Relaxed structures from a DFT study of interstitial N in HfZrO4 (Pc); polar orthorhombic phase, Hf and Zr in alternate (001) planes

They can include metastable forms, forms that only their symmetry keeps from distorting, and reference structures, such as a clean host or a free molecule. Many lattices were held, and may come from another functional. Learned potentials proposed many of the starting structures, and made any amorphous part.

A supercell with the defect (24 Hf, 1 N, 96 O and 24 Zr atoms, net moment 1 μB), relaxed in HSE06:
145
Lattice="-5.2731 -10.1022 5.0861 -5.25 5.0511 -10.1482 5.2808 -5.0511 -10.1641" pbc="T T T"
Zr -0.137 -1.196 -17.773
O -1.418 -4.93 -16.555
O -1.385 0.17 -16.484
O -0.794 -2.28 -16.099
Hf 0.164 -3.978 -15.451
Hf -2.446 -6.24 -15.231
Hf -2.422 -1.186 -15.217
O -3.81 -5.231 -13.972
O -1.162 -4.844 -14.027
O -3.835 -0.19 -13.981
O -1.215 0.223 -13.972
N 0.459 -2.532 -13.94
O -4.541 -7.919 -13.42
O -1.91 -7.21 -13.428
O -4.567 -2.885 -13.415
O -1.967 -2.13 -13.35
Zr -2.769 -8.903 -12.672
Zr -5.397 -6.237 -12.665
Zr -0.131 -6.193 -12.712
Zr -2.778 -3.853 -12.699
O 0.692 -2.951 -12.688
Zr -2.798 1.192 -12.702
Zr 2.612 -3.939 -12.616
Zr -0.191 -1.049 -12.564
O -4.048 -10.293 -11.387
O -1.426 -9.929 -11.396
O 1.285 -5.283 -11.415
O -4.015 -5.226 -11.413
O 3.921 -4.9 -11.394
O -1.37 -4.839 -11.437
O -4.04 -0.176 -11.426
O -1.427 0.235 -11.384
O -3.345 -7.89 -10.876
O -0.709 -7.241 -10.901
O -3.337 -2.86 -10.861
O -5.976 -2.196 -10.863
O -3.356 2.215 -10.89
O -5.961 -7.235 -10.839
O 2.037 -2.95 -10.676
O -0.699 -2.116 -10.712
Hf 2.817 -6.256 -10.153
Hf -2.426 -6.209 -10.166
Hf -5.073 -3.883 -10.153
Hf -5.08 1.17 -10.159
Hf -2.489 -11.297 -10.141
Hf -5.066 -8.919 -10.123
Hf 0.17 -8.927 -10.148
Hf 0.224 -3.857 -10.149
Hf -2.458 -1.183 -10.123
O -3.787 -10.198 -8.858
O -1.182 -9.952 -8.884
O -3.815 -5.237 -8.893
O 1.432 -5.249 -8.89
O -6.452 -4.869 -8.883
O -1.186 -4.858 -8.906
O 4.079 -4.877 -8.892
O -3.839 -0.18 -8.911
O -6.462 0.169 -8.91
O -1.189 0.189 -8.873
O -1.913 -7.226 -8.375
O 3.331 -7.244 -8.398
O -4.558 -2.896 -8.351
O -7.203 -2.195 -8.362
O -4.557 2.169 -8.373
O -2.004 -12.308 -8.335
O -4.562 -7.911 -8.314
O 0.697 -7.929 -8.349
O -7.201 -7.211 -8.32
O 0.691 -2.899 -8.293
O -1.958 -2.152 -8.291
Zr -5.434 -1.228 -7.66
Zr -0.155 -11.29 -7.607
Zr -2.758 -8.89 -7.584
Zr 2.468 -8.906 -7.624
Zr -5.413 -6.228 -7.6
Zr -0.147 -6.226 -7.62
Zr -8.047 -3.879 -7.603
Zr -2.777 -3.871 -7.605
Zr 2.489 -3.879 -7.62
Zr -0.151 -1.19 -7.601
Zr -2.764 1.176 -7.644
O -4.004 -0.268 -6.401
O -4.019 -10.267 -6.276
O 1.212 -10.29 -6.345
O -1.404 -9.929 -6.323
O 1.242 -5.251 -6.342
O -9.295 -5.234 -6.316
O -4.033 -5.228 -6.33
O -6.67 -4.86 -6.322
O -1.393 -4.87 -6.346
O -1.403 0.19 -6.319
O -3.371 2.189 -5.898
O -0.711 -12.312 -5.801
O -3.351 -7.891 -5.771
O 1.899 -7.918 -5.787
O -0.731 -7.252 -5.81
O -5.974 -7.228 -5.77
O -8.612 -2.861 -5.786
O -3.334 -2.875 -5.771
O 1.928 -2.87 -5.786
O -5.978 -2.199 -5.803
O -0.715 -2.188 -5.772
Hf 0.202 -13.981 -5.057
Hf 0.174 -8.928 -5.077
Hf -7.71 -6.224 -5.065
Hf -2.448 -6.212 -5.063
Hf -5.078 -3.867 -5.064
Hf 0.19 -3.888 -5.094
Hf -2.445 -1.179 -5.068
Hf -2.435 -11.286 -5.027
Hf -5.074 -8.891 -5.022
O -3.825 -10.28 -3.778
O -1.191 -9.932 -3.802
O -9.08 -5.223 -3.791
O -3.836 -5.22 -3.8
O -6.458 -4.854 -3.789
O -1.203 -4.862 -3.823
O -3.821 -0.052 -3.844
O -1.17 0.164 -3.792
O -7.186 -7.232 -3.283
O -1.936 -7.228 -3.271
O 0.693 -2.885 -3.289
O -4.553 -2.826 -3.285
O -1.92 -12.266 -3.21
O -4.563 -7.917 -3.238
O -1.948 -2.151 -3.249
Zr -2.783 -8.918 -2.511
Zr -5.439 -6.227 -2.51
Zr -0.161 -6.235 -2.541
Zr -2.795 -3.855 -2.529
Zr -0.126 -1.209 -2.53
O -4.069 -5.229 -1.25
O -1.428 -4.88 -1.277
O -4.044 -10.289 -1.24
O -1.406 -9.917 -1.248
O -3.369 -7.905 -0.712
O -6.015 -7.247 -0.693
O -3.362 -2.883 -0.704
O -0.735 -2.218 -0.74
Hf -2.453 -11.286 0.011
Hf -5.093 -8.925 0.01
Hf -2.469 -6.219 -0.004
O -3.831 -10.284 1.274
O -3.838 -5.231 1.269
O -4.593 -7.929 1.819
